Relaxed structures from a DFT study of these cases:
- tricarbonyl(trimethylenemethane)ruthenium adsorbed on a full inhibitor layer of pivalic acid (bound by tBuCOOH + NH2* → C5H9O2* + NH3; 3.4 per nm²) on amorphous Si3N4 with 4.3 NH2 and 4.3 NH per nm²
- the reaction [C5H9O2]* + Ru(tmm)(CO)3 → [C5H9O2]Ru(tmm)(CO)2* + CO (Ru(tmm)(CO)3 = tricarbonyl(trimethylenemethane)ruthenium) at a full inhibitor layer of pivalic acid (bound by tBuCOOH + NH2* → C5H9O2* + NH3; 3.4 per nm²) on amorphous Si3N4 with 4.3 NH2 and 4.3 NH per nm²
- the reaction Ru(tmm)(CO)3 → Ru(tmm)(CO)2* + CO (Ru(tmm)(CO)3 = tricarbonyl(trimethylenemethane)ruthenium) at a full inhibitor layer of pivalic acid (bound by tBuCOOH + NH2* → C5H9O2* + NH3; 3.4 per nm²) on amorphous Si3N4 with 4.3 NH2 and 4.3 NH per nm²
- the reaction N-H* + Ru(tmm)(CO)3 → N-Ru(CO)3(tmm·H)* (Ru(tmm)(CO)3 = tricarbonyl(trimethylenemethane)ruthenium) at a full inhibitor layer of pivalic acid (bound by tBuCOOH + NH2* → C5H9O2* + NH3; 3.4 per nm²) on amorphous Si3N4 with 4.3 NH2 and 4.3 NH per nm²
- tricarbonyl(trimethylenemethane)ruthenium adsorbed on a full inhibitor layer of pivalic acid (bound by tBuCOOH + NH2* → C5H9O2* + NH3; 3.4 per nm²), less one molecule per cell, on amorphous Si3N4 with 4.3 NH2 and 4.3 NH per nm²
- the reaction [C5H9O2]* + Ru(tmm)(CO)3 → [C5H9O2]Ru(tmm)(CO)2* + CO (Ru(tmm)(CO)3 = tricarbonyl(trimethylenemethane)ruthenium) at a full inhibitor layer of pivalic acid (bound by tBuCOOH + NH2* → C5H9O2* + NH3; 3.4 per nm²), less one molecule per cell, on amorphous Si3N4 with 4.3 NH2 and 4.3 NH per nm²
- the reaction N-H* + Ru(tmm)(CO)3 → N-Ru(CO)3(tmm·H)* (Ru(tmm)(CO)3 = tricarbonyl(trimethylenemethane)ruthenium) at a full inhibitor layer of pivalic acid (bound by tBuCOOH + NH2* → C5H9O2* + NH3; 3.4 per nm²), less one molecule per cell, on amorphous Si3N4 with 4.3 NH2 and 4.3 NH per nm²
- the reaction Ru(tmm)(CO)3 → Ru(tmm)(CO)2* + CO (Ru(tmm)(CO)3 = tricarbonyl(trimethylenemethane)ruthenium) at a full inhibitor layer of pivalic acid (bound by tBuCOOH + NH2* → C5H9O2* + NH3; 3.4 per nm²), less one molecule per cell, on amorphous Si3N4 with 4.3 NH2 and 4.3 NH per nm²

They can include metastable forms and reference structures, such as a clean host or a free molecule. Learned potentials proposed many of the starting structures, and made any amorphous part.

A slab (C26H62N42O10RuSi31), relaxed in r2SCAN+rVV10 with the first 39 atoms held:
172
Lattice="10.7284 0 0 0.5929 10.8538 0 0 0 32.5" pbc="T T F"
H 2.188 4.547 6
H 5.754 2.33 6.18
H 10.494 4.261 6.169
H 3.997 7.335 6.398
H 6.981 8.052 6.418
H 3.483 2.948 6.589
H 6.258 10.457 6.727
H 5.228 4.859 6.786
Si 1.007 4.577 6.898
H 1.956 8.568 7.009
H 10.335 1.802 7.179
N 3.734 6.919 7.282
Si 5.192 1.868 7.478
N 3.711 2.662 7.536
N 8.811 6.255 7.483
H 2.967 10.382 7.474
N 5.474 0.144 7.553
H 8.732 0.884 7.606
H 11.187 8.916 7.608
N 0.959 6.191 7.706
Si 7.428 7.49 7.714
N 8.138 0.096 7.828
Si 4.791 5.75 7.882
Si 2.231 7.385 7.867
N 10.335 8.554 8.019
N 1.193 3.546 8.275
Si 10.277 6.88 8.401
N 3.258 10.443 8.433
Si 10.619 2.415 8.501
N 6.178 6.616 8.522
Si 6.697 0.455 8.707
N 6.376 2.136 8.839
Si 2.889 3.427 8.774
Si 9.291 9.658 8.783
Si 8.696 4.95 8.914
N 7.897 8.588 8.904
N 9.094 3.269 8.985
N 3.942 4.813 9.137
N 2.371 7.853 9.543
Si 2.26 0.799 9.616
N 0.542 1.151 9.57
Si 3.481 9.26 9.638
Si 7.499 3.029 9.821
N 9.791 5.973 9.784
N 7.276 4.739 9.894
N 3.061 2.279 10.014
N 4.985 8.644 10.014
Si 6.641 8.921 10.038
Si 6.424 6.198 10.215
N 7.119 10.532 10.337
N 9.666 10.537 10.299
Si 3.934 5.077 10.834
N 3.416 10.564 10.805
Si 10.536 0.28 10.912
Si 1.987 7.058 11.116
N 7.014 7.594 11.113
N 5.012 6.276 11.234
N 2.323 5.326 11.347
N 7.78 2.428 11.422
Si 10.037 5.753 11.442
Si 8.458 10.303 11.486
Si 3.653 2.447 11.633
N 4.661 3.778 11.621
Si 4.732 7.937 11.623
N 0.972 9.692 11.615
N 10.528 4.093 11.733
N 0.403 7.039 11.749
N 3.061 8.005 12.115
N 4.747 1.247 12.16
Si 4.381 10.696 12.246
N 10.499 1.372 12.303
Si 9.425 2.782 12.26
N 8.991 8.831 12.294
Si 6.462 1.665 12.423
Si 1.412 4.217 12.358
Si 10.665 8.558 12.422
H 5.062 4.063 12.507
N 8.739 6.034 12.525
Si 7.943 7.512 12.529
N 2.227 2.697 12.638
N 5.291 9.282 12.594
Si 2.164 9.351 12.824
N 7.399 0.335 12.861
H 8.553 5.262 13.17
Si 1.294 1.359 13.276
N 2.96 10.817 13.318
H 5.464 9.133 13.579
O 6.299 2.727 13.714
H 7.906 10.684 13.731
N 8.974 3.415 13.789
O 1.057 4.727 13.939
N 0.911 8.762 13.855
O 7.028 7.603 13.952
H 8.202 3.034 14.307
H 4.668 4.788 14.297
H 9.756 3.648 14.387
H 1.092 8.003 14.495
O 2.706 6.101 14.564
H 6.381 5.056 14.68
H 10.019 10.738 14.653
C 1.693 5.502 14.834
O 0.834 1.594 14.858
C 5.717 2.304 14.857
O 5.494 1.135 15.07
C 5.411 4.779 15.096
H 4.782 7.486 15.119
C 7.49 8.185 15.094
H 8.991 1.518 15.157
O 8.628 8.576 15.182
H 9.721 5.705 15.261
C 9.155 0.504 15.505
H 4.765 9.233 15.464
H 10.407 7.282 15.634
H 3.297 3.272 15.674
C 5.438 3.438 15.813
H 5.094 5.547 15.797
H 8.225 0.12 15.924
C 5.044 8.248 15.851
C 10.337 6.254 15.976
C 0.843 0.994 16.073
H 10.797 3.618 16.118
H 11.196 9.259 16.129
C 0.973 5.588 16.181
C 6.517 8.237 16.266
C 4.074 3.177 16.436
H 7.516 3.687 16.44
C 10.229 0.472 16.574
H 6.994 6.1 16.558
H 6.541 10.396 16.579
O 1.861 0.941 16.737
H 1.995 7.422 16.743
H 4.424 8.086 16.737
H 4 2.175 16.844
C 0.718 4.201 16.769
C 6.553 3.397 16.872
H 1.629 3.634 16.935
H 9.815 6.272 16.935
C 11.055 9.875 17.012
C 1.817 6.422 17.141
C 6.884 7.014 17.134
C 6.791 9.48 17.111
H 3.883 3.904 17.229
H 6.647 2.403 17.306
H 2.788 5.958 17.322
H 9.477 2.334 17.426
H 7.833 9.52 17.428
H 10.177 9.507 17.546
H 7.826 7.205 17.65
H 6.321 4.099 17.674
H 10.946 4.32 17.732
H 1.201 9.79 17.651
C 9.775 1.34 17.76
H 6.105 6.859 17.885
H 6.165 9.429 18.002
H 1.298 6.514 18.097
H 8.902 0.869 18.218
H 10.551 1.438 18.518
C 4.375 0.928 18.81
H 2.632 8.665 18.774
O 5.512 1.078 18.946
Ru 2.547 0.644 19.09
C 3.261 9.262 19.425
C 2.195 2.453 19.469
H 4.268 8.891 19.577
H 0.654 10.047 19.637
O 2.027 3.533 19.838
C 1.374 10.589 20.233
C 2.658 10.027 20.466
H 0.37 0.405 20.979
C 2.977 0.089 21.107
H 4.595 10.63 21.266
H 2.584 0.772 21.85

A slab (C27H62N42O11RuSi31), relaxed in r2SCAN+rVV10 with the first 39 atoms held:
174
Lattice="10.7284 0 0 0.5929 10.8538 0 0 0 32.5" pbc="T T F"
H 2.188 4.547 6
H 5.754 2.33 6.18
H 10.494 4.261 6.169
H 3.997 7.335 6.398
H 6.981 8.052 6.418
H 3.483 2.948 6.589
H 6.258 10.457 6.727
H 5.228 4.859 6.786
Si 1.007 4.577 6.898
H 1.956 8.568 7.009
H 10.335 1.802 7.179
N 3.734 6.919 7.282
Si 5.192 1.868 7.478
N 3.711 2.662 7.536
N 8.811 6.255 7.483
H 2.967 10.382 7.474
N 5.474 0.144 7.553
H 8.732 0.884 7.606
H 11.187 8.916 7.608
N 0.959 6.191 7.706
Si 7.428 7.49 7.714
N 8.138 0.096 7.828
Si 4.791 5.75 7.882
Si 2.231 7.385 7.867
N 10.335 8.554 8.019
N 1.193 3.546 8.275
Si 10.277 6.88 8.401
N 3.258 10.443 8.433
Si 10.619 2.415 8.501
N 6.178 6.616 8.522
Si 6.697 0.455 8.707
N 6.376 2.136 8.839
Si 2.889 3.427 8.774
Si 9.291 9.658 8.783
Si 8.696 4.95 8.914
N 7.897 8.588 8.904
N 9.094 3.269 8.985
N 3.942 4.813 9.137
N 2.371 7.853 9.543
N 0.554 1.146 9.549
Si 2.272 0.803 9.613
Si 3.483 9.261 9.64
Si 7.492 3.032 9.833
N 9.788 5.973 9.784
N 7.274 4.742 9.892
N 3.071 2.283 10.018
N 4.988 8.649 10.025
Si 6.644 8.923 10.039
Si 6.421 6.2 10.216
N 7.117 10.534 10.34
N 9.66 10.546 10.287
Si 3.931 5.078 10.835
N 3.429 10.57 10.804
Si 10.538 0.275 10.879
Si 1.983 7.057 11.107
N 7.009 7.597 11.115
N 5.007 6.279 11.232
N 2.311 5.324 11.32
Si 10.028 5.749 11.442
N 7.759 2.459 11.453
Si 8.458 10.328 11.486
Si 3.653 2.452 11.647
Si 4.731 7.938 11.63
N 0.976 9.686 11.578
N 4.65 3.793 11.661
N 10.507 4.091 11.74
N 0.398 7.037 11.741
N 3.057 8.005 12.109
N 4.751 1.258 12.183
N 10.494 1.365 12.25
Si 9.418 2.766 12.264
Si 1.403 4.22 12.334
N 8.995 8.838 12.276
Si 4.384 10.706 12.256
Si 10.665 8.565 12.391
Si 6.463 1.687 12.493
N 8.73 6.033 12.523
Si 7.95 7.524 12.521
N 2.21 2.703 12.627
H 4.986 4.094 12.57
N 5.279 9.279 12.624
Si 2.16 9.36 12.799
N 7.437 0.358 12.872
Si 1.263 1.361 13.226
H 8.53 5.284 13.184
N 2.942 10.828 13.301
H 5.415 9.149 13.618
H 7.951 10.66 13.72
N 9.031 3.297 13.849
N 0.903 8.773 13.829
O 6.287 2.685 13.852
O 1.06 4.802 13.888
O 7.094 7.574 13.968
H 8.417 2.735 14.418
H 9.855 3.547 14.383
O 2.814 6.074 14.444
H 1.076 8.022 14.477
C 1.73 5.619 14.713
O 0.638 1.529 14.777
H 4.58 4.427 14.946
O 5.654 0.867 14.998
C 5.868 2.055 14.983
H 9.72 5.655 15.144
H 4.558 7.567 15.13
C 7.299 8.356 15.062
O 8.166 9.194 15.112
H 5.62 6.198 15.416
H 10.194 7.342 15.395
H 7.111 4.48 15.479
H 9.299 0.286 15.713
H 3.573 3.157 15.661
C 4.429 3.811 15.831
C 10.268 6.331 15.8
C 5.247 7.121 15.848
H 10.963 9.761 15.789
C 1.243 1.169 15.933
C 0.983 5.862 16.023
H 5.111 9.85 16.022
O 2.428 1.295 16.11
C 5.673 2.978 16.164
H 0.364 3.792 16.16
C 6.365 8.066 16.23
C 6.888 3.884 16.364
H 1.954 7.793 16.356
C 10.539 10.569 16.38
H 7.776 3.298 16.62
C 0.923 4.516 16.748
H 4.207 4.477 16.667
H 4.666 6.875 16.738
H 9.774 6.343 16.773
C 5.768 9.375 16.752
H 1.915 4.109 16.943
C 1.742 6.863 16.885
C 0.292 0.61 16.997
H 9.733 2.36 17.03
H 7.671 6.507 17.024
H 6.544 10.091 17.014
H 6.687 4.556 17.2
H 2.695 6.447 17.21
H 9.915 10.148 17.171
H 4.566 1.504 17.306
C 7.242 7.458 17.336
C 5.437 2.147 17.421
H 2.225 9.811 17.53
H 6.303 1.52 17.645
H 8.052 8.14 17.602
H 5.179 9.149 17.644
C 10.314 1.757 17.728
H 0.414 4.651 17.705
H 1.154 7.1 17.774
C 1.731 10.665 17.993
H 6.627 7.284 18.222
H 1.992 0.472 18.309
H 0.286 2.399 18.261
H 5.272 2.818 18.267
H 9.621 1.328 18.455
H 1.107 10.304 18.809
O 2.903 3.715 19.463
C 3.775 7.768 19.59
C 2.668 2.605 19.67
C 4.089 0.229 19.974
O 5.777 10.731 19.96
Ru 2.321 0.839 20.223
O 4.474 7.307 20.344
H 10.237 0.677 20.8
H 1.397 9.402 21.084
C 0.341 1.203 21.254
H 0.161 2.236 21.524
C 2.19 9.994 21.527
C 1.306 0.457 21.985
H 2.981 9.439 22.015
C 2.487 1.216 22.327
H 2.371 2.259 22.598
H 3.312 0.702 22.807

A slab (C22H55N43O9RuSi31), relaxed in r2SCAN+rVV10 with the first 39 atoms held:
161
Lattice="10.7284 0 0 0.5929 10.8538 0 0 0 30" pbc="T T F"
H 2.188 4.547 6
H 5.754 2.33 6.18
H 10.494 4.261 6.169
H 3.997 7.335 6.398
H 6.981 8.052 6.417
H 3.483 2.948 6.589
H 6.258 10.457 6.727
H 5.228 4.859 6.786
Si 1.007 4.577 6.898
H 1.956 8.568 7.009
H 10.335 1.802 7.178
N 3.734 6.919 7.282
Si 5.192 1.868 7.478
N 3.711 2.662 7.536
N 8.811 6.255 7.483
H 2.967 10.382 7.474
N 5.474 0.144 7.553
H 8.732 0.884 7.606
H 11.187 8.916 7.608
N 0.959 6.191 7.706
Si 7.428 7.49 7.714
N 8.138 0.096 7.828
Si 4.791 5.75 7.882
Si 2.231 7.385 7.867
N 10.335 8.554 8.019
N 1.193 3.546 8.275
Si 10.277 6.88 8.401
N 3.258 10.443 8.433
Si 10.619 2.415 8.501
N 6.178 6.616 8.522
Si 6.697 0.455 8.707
N 6.376 2.136 8.839
Si 2.889 3.427 8.774
Si 9.291 9.658 8.783
Si 8.696 4.95 8.914
N 7.897 8.588 8.904
N 9.094 3.269 8.985
N 3.942 4.813 9.137
N 2.371 7.853 9.543
Si 2.27 0.799 9.613
N 0.549 1.141 9.553
Si 3.485 9.26 9.633
Si 7.497 3.029 9.843
N 9.801 5.962 9.785
N 7.27 4.739 9.882
N 3.083 2.267 10.002
N 4.981 8.636 10.025
Si 6.639 8.919 10.035
Si 6.421 6.194 10.214
N 7.099 10.532 10.339
N 9.642 10.542 10.302
Si 3.923 5.092 10.83
N 3.437 10.564 10.803
Si 10.529 0.268 10.879
Si 1.962 7.073 11.113
N 7.033 7.588 11.088
N 5.009 6.284 11.239
N 2.303 5.345 11.317
Si 10.031 5.75 11.446
N 7.793 2.472 11.466
Si 8.424 10.352 11.498
Si 3.668 2.451 11.626
N 4.65 3.794 11.612
Si 4.707 7.936 11.632
N 0.97 9.677 11.572
N 10.517 4.116 11.821
N 11.104 7.057 11.755
N 3.039 7.996 12.143
N 4.749 1.266 12.232
N 10.501 1.358 12.254
Si 9.429 2.764 12.283
N 8.958 8.869 12.331
Si 4.395 10.703 12.253
Si 1.434 4.237 12.357
Si 10.636 8.587 12.414
H 5.013 4.078 12.516
N 8.691 6.001 12.477
Si 7.947 7.511 12.494
Si 6.456 1.775 12.571
N 2.219 2.707 12.576
N 5.286 9.27 12.611
Si 2.141 9.369 12.813
N 7.404 0.394 12.885
Si 1.288 1.376 13.182
H 8.653 5.384 13.281
N 2.951 10.827 13.294
H 5.54 9.123 13.58
H 7.937 10.705 13.733
N 0.86 8.842 13.845
N 6.208 2.773 13.928
N 9.051 3.165 13.928
O 1.209 4.832 13.939
O 7.038 7.537 13.923
H 6.879 3.472 14.204
H 5.283 2.9 14.313
H 9.867 3.535 14.405
H 8.709 2.381 14.473
O 3.35 5.128 14.525
H 0.932 8.164 14.585
O 0.798 1.575 14.77
C 2.182 5.067 14.835
H 5.818 5.377 15.09
C 7.678 7.344 15.097
O 8.886 7.363 15.181
H 4.869 7.601 15.304
C 1.694 1.431 15.776
O 2.778 1.962 15.753
O 7.897 10.255 15.822
H 11.015 10.344 15.776
H 7.322 4.913 15.942
H 10.27 5.038 15.909
C 6.405 5.506 16
H 0.547 7.143 16.004
H 2.775 9.667 15.966
H 2.325 7.37 16.126
C 6.741 6.99 16.235
C 5.452 7.815 16.202
H 5.655 8.888 16.247
H 0.375 3.527 16.331
C 1.669 5.291 16.266
C 0.33 4.599 16.524
C 1.466 6.799 16.481
H 5.555 2.42 16.576
C 10.537 0.021 16.722
H 9.823 0.848 16.744
H 5.815 5.129 16.837
C 7.734 10.738 16.849
C 1.233 0.527 16.915
H 7.974 2.806 16.88
C 2.818 10.206 16.914
H 2.991 3.761 17.066
H 3.651 5.395 17.128
H 4.836 7.561 17.068
H 3.837 10.568 17.058
C 2.742 4.805 17.242
H 10.877 10.191 17.537
H 10.779 4.743 17.572
H 8.371 6.534 17.59
H 1.359 6.991 17.552
C 7.466 7.143 17.569
C 5.47 2.32 17.651
H 2.568 9.517 17.725
H 7.757 8.179 17.754
C 7.835 2.686 17.949
H 4.462 2.274 18.039
C 1.356 1.286 18.242
H 0.661 2.127 18.286
H 2.378 4.922 18.265
H 2.368 1.667 18.382
H 6.808 6.821 18.379
Ru 6.829 0.762 18.508
C 6.516 2.818 18.487
H 8.685 2.936 18.572
H 1.123 0.609 19.066
C 6.069 10.423 19.152
C 8.283 0.009 19.502
O 5.247 9.727 19.538
C 6.393 2.492 19.874
O 9.758 10.457 20.108
H 5.405 2.461 20.316
H 7.208 2.739 20.544

A slab (C22H55N43O9RuSi31), relaxed in r2SCAN+rVV10 with the first 39 atoms held:
161
Lattice="10.7284 0 0 0.5929 10.8538 0 0 0 30" pbc="T T F"
H 2.188 4.547 6
H 5.754 2.33 6.18
H 10.494 4.261 6.169
H 3.997 7.335 6.398
H 6.981 8.052 6.417
H 3.483 2.948 6.589
H 6.258 10.457 6.727
H 5.228 4.859 6.786
Si 1.007 4.577 6.898
H 1.956 8.568 7.009
H 10.335 1.802 7.178
N 3.734 6.919 7.282
Si 5.192 1.868 7.478
N 3.711 2.662 7.536
N 8.811 6.255 7.483
H 2.967 10.382 7.474
N 5.474 0.144 7.553
H 8.732 0.884 7.606
H 11.187 8.916 7.608
N 0.959 6.191 7.706
Si 7.428 7.49 7.714
N 8.138 0.096 7.828
Si 4.791 5.75 7.882
Si 2.231 7.385 7.867
N 10.335 8.554 8.019
N 1.193 3.546 8.275
Si 10.277 6.88 8.401
N 3.258 10.443 8.433
Si 10.619 2.415 8.501
N 6.178 6.616 8.522
Si 6.697 0.455 8.707
N 6.376 2.136 8.839
Si 2.889 3.427 8.774
Si 9.291 9.658 8.783
Si 8.696 4.95 8.914
N 7.897 8.588 8.904
N 9.094 3.269 8.985
N 3.942 4.813 9.137
N 2.371 7.853 9.543
Si 2.27 0.799 9.612
N 0.548 1.142 9.554
Si 3.484 9.26 9.633
Si 7.498 3.028 9.844
N 9.802 5.96 9.785
N 7.271 4.738 9.884
N 3.082 2.265 10
N 4.981 8.639 10.026
Si 6.64 8.918 10.035
Si 6.419 6.192 10.213
N 7.097 10.532 10.341
N 9.639 10.548 10.304
Si 3.923 5.09 10.831
N 3.436 10.564 10.802
Si 10.528 0.269 10.88
Si 1.96 7.071 11.111
N 7.034 7.585 11.084
N 5.008 6.285 11.235
N 2.3 5.344 11.312
Si 10.033 5.748 11.446
N 7.797 2.466 11.468
Si 8.421 10.358 11.5
Si 3.669 2.45 11.624
N 4.648 3.792 11.605
Si 4.704 7.934 11.63
N 0.969 9.677 11.569
N 10.518 4.114 11.824
N 11.102 7.059 11.753
N 3.037 7.995 12.141
N 4.751 1.265 12.236
Si 4.397 10.702 12.249
N 10.501 1.355 12.26
Si 9.433 2.763 12.29
N 8.954 8.873 12.327
Si 1.437 4.236 12.356
Si 10.633 8.587 12.411
H 5.042 4.044 12.508
N 8.695 6.003 12.478
Si 7.947 7.509 12.488
Si 6.456 1.786 12.571
N 2.218 2.704 12.572
N 5.286 9.265 12.614
Si 2.14 9.367 12.808
N 7.402 0.399 12.898
Si 1.291 1.374 13.181
H 8.626 5.369 13.266
N 2.953 10.822 13.291
H 5.481 9.103 13.595
H 7.903 10.687 13.73
N 0.859 8.841 13.84
N 6.192 2.863 13.857
N 9.065 3.171 13.936
O 1.225 4.832 13.939
O 7.045 7.531 13.923
H 6.93 3.431 14.242
H 5.361 2.805 14.428
H 9.874 3.569 14.401
H 8.731 2.4 14.505
O 3.368 5.209 14.479
H 0.929 8.158 14.576
O 0.82 1.56 14.78
C 2.21 5.106 14.814
C 7.72 7.433 15.088
O 8.929 7.501 15.136
H 4.917 7.59 15.337
H 5.923 5.379 15.377
C 1.758 1.417 15.747
O 2.83 1.971 15.684
H 11.172 10.245 15.793
H 10.32 5.029 15.941
H 2.956 9.674 15.91
H 0.576 7.155 16.023
H 6.057 0.272 16.146
H 2.351 7.4 16.121
H 5.681 8.994 16.126
H 7.483 5.066 16.186
C 6.552 5.636 16.231
C 5.51 7.916 16.193
H 7.891 0.355 16.295
H 0.458 3.53 16.325
C 1.721 5.313 16.255
C 6.831 7.15 16.281
C 0.399 4.598 16.536
C 1.505 6.816 16.486
C 6.923 0.717 16.623
C 11.29 10.772 16.74
H 9.953 0.714 16.782
C 1.372 0.49 16.894
C 2.999 10.208 16.861
H 3.056 3.783 17.032
H 3.73 5.413 17.047
H 4.006 10.605 16.987
C 6.793 2.06 17.103
H 6.022 5.344 17.139
H 4.923 7.739 17.098
H 4.627 1.951 17.157
C 2.822 4.832 17.202
H 8.905 2.269 17.581
C 5.504 2.374 17.632
H 10.869 4.723 17.591
H 8.52 6.949 17.632
H 1.41 7 17.56
C 7.586 7.508 17.559
H 7.83 8.572 17.582
H 11.089 10.077 17.558
H 2.795 9.507 17.672
C 7.899 2.56 17.857
H 5.364 3.325 18.129
C 1.505 1.251 18.219
H 2.493 4.963 18.236
H 2.507 1.668 18.335
H 0.782 2.067 18.287
H 7.802 3.523 18.343
H 6.966 7.278 18.428
Ru 6.72 0.927 18.851
H 1.317 0.564 19.046
C 5.982 10.445 19.162
O 5.193 9.639 19.363
C 8.782 10.69 19.411
O 9.663 10.047 19.756
C 6.483 1.834 20.517
O 6.34 2.422 21.488

A slab (C15H49N43O6Si31), relaxed in r2SCAN+rVV10 with the first 39 atoms held:
144
Lattice="10.7284 0 0 0.5929 10.8538 0 0 0 27.5" pbc="T T F"
H 2.188 4.547 6
H 5.754 2.33 6.18
H 10.494 4.261 6.169
H 3.997 7.335 6.398
H 6.981 8.052 6.417
H 3.483 2.948 6.589
H 6.258 10.457 6.727
H 5.228 4.859 6.786
Si 1.007 4.577 6.898
H 1.956 8.568 7.009
H 10.335 1.802 7.178
N 3.734 6.919 7.282
Si 5.192 1.868 7.478
N 3.711 2.662 7.536
N 8.811 6.255 7.483
H 2.967 10.382 7.474
N 5.474 0.144 7.553
H 8.732 0.884 7.605
H 11.187 8.916 7.608
N 0.959 6.191 7.706
Si 7.428 7.49 7.714
N 8.138 0.096 7.828
Si 4.791 5.75 7.882
Si 2.231 7.385 7.867
N 10.335 8.554 8.019
N 1.193 3.546 8.275
Si 10.277 6.88 8.401
N 3.258 10.443 8.433
Si 10.619 2.415 8.501
N 6.178 6.616 8.522
Si 6.697 0.455 8.707
N 6.376 2.136 8.839
Si 2.889 3.427 8.774
Si 9.291 9.658 8.783
Si 8.696 4.95 8.914
N 7.897 8.588 8.904
N 9.094 3.269 8.985
N 3.942 4.813 9.137
N 2.371 7.853 9.543
Si 2.269 0.799 9.613
N 0.548 1.141 9.552
Si 3.483 9.261 9.634
Si 7.497 3.028 9.845
N 9.803 5.959 9.784
N 7.27 4.738 9.883
N 3.081 2.266 10.003
N 4.98 8.64 10.028
Si 6.639 8.918 10.034
Si 6.418 6.192 10.213
N 7.096 10.532 10.34
N 9.64 10.545 10.303
Si 3.924 5.09 10.83
N 3.433 10.565 10.805
Si 10.528 0.27 10.88
Si 1.96 7.072 11.11
N 7.033 7.585 11.084
N 5.007 6.285 11.236
N 2.3 5.344 11.303
Si 10.034 5.748 11.445
N 7.795 2.467 11.469
Si 8.421 10.355 11.498
Si 3.669 2.449 11.626
N 4.648 3.792 11.609
Si 4.701 7.935 11.631
N 0.967 9.679 11.575
N 10.522 4.117 11.826
N 11.101 7.059 11.751
N 3.034 7.993 12.144
N 4.748 1.263 12.238
N 10.501 1.359 12.254
Si 9.434 2.764 12.288
Si 1.442 4.237 12.35
N 8.952 8.87 12.326
Si 4.39 10.701 12.256
Si 10.63 8.587 12.409
H 5.024 4.056 12.516
N 8.694 6 12.474
Si 7.947 7.507 12.487
Si 6.455 1.782 12.573
N 2.22 2.704 12.58
N 5.283 9.264 12.617
Si 2.134 9.364 12.817
N 7.403 0.396 12.895
Si 1.29 1.373 13.186
H 8.625 5.364 13.261
N 2.946 10.821 13.299
H 5.473 9.102 13.598
H 7.899 10.682 13.725
N 0.849 8.834 13.845
N 6.2 2.827 13.886
N 9.06 3.187 13.929
O 1.257 4.854 13.929
O 7.051 7.526 13.928
H 6.917 3.441 14.239
H 5.344 2.81 14.419
H 9.873 3.58 14.391
O 3.42 5.199 14.41
H 8.733 2.414 14.499
H 0.918 8.126 14.557
O 0.755 1.584 14.759
C 2.268 5.124 14.774
C 7.729 7.413 15.088
O 8.939 7.465 15.135
H 4.928 7.546 15.334
H 5.958 5.344 15.397
C 1.587 1.5 15.82
O 2.742 1.847 15.77
H 10.412 5.159 15.936
H 2.517 7.42 16.048
H 9.744 0.41 16.145
H 0.736 7.235 16.098
H 5.667 8.964 16.122
H 1.6 9.78 16.053
H 7.532 5.062 16.189
C 1.825 5.348 16.226
C 6.589 5.612 16.247
C 5.512 7.883 16.192
H 0.489 3.627 16.318
C 6.842 7.132 16.286
C 0.477 4.696 16.525
C 1.686 6.858 16.479
H 3.136 3.757 16.948
C 0.943 0.86 17.044
C 10.144 0.933 17.015
H 9.789 1.967 16.995
H 3.845 5.373 16.989
H 3.056 10.15 17.004
C 1.968 10.238 16.972
C 2.928 4.808 17.142
H 4.923 7.694 17.093
H 6.076 5.307 17.161
H 10.963 4.833 17.583
H 1.687 7.036 17.558
H 8.535 6.961 17.632
C 7.593 7.506 17.561
H 7.821 8.574 17.585
H 1.545 9.699 17.823
H 9.746 0.46 17.916
H 2.617 4.924 18.184
C 1.501 1.498 18.316
H 2.591 1.481 18.31
H 1.177 2.536 18.416
H 6.98 7.263 18.431
H 1.145 0.945 19.187
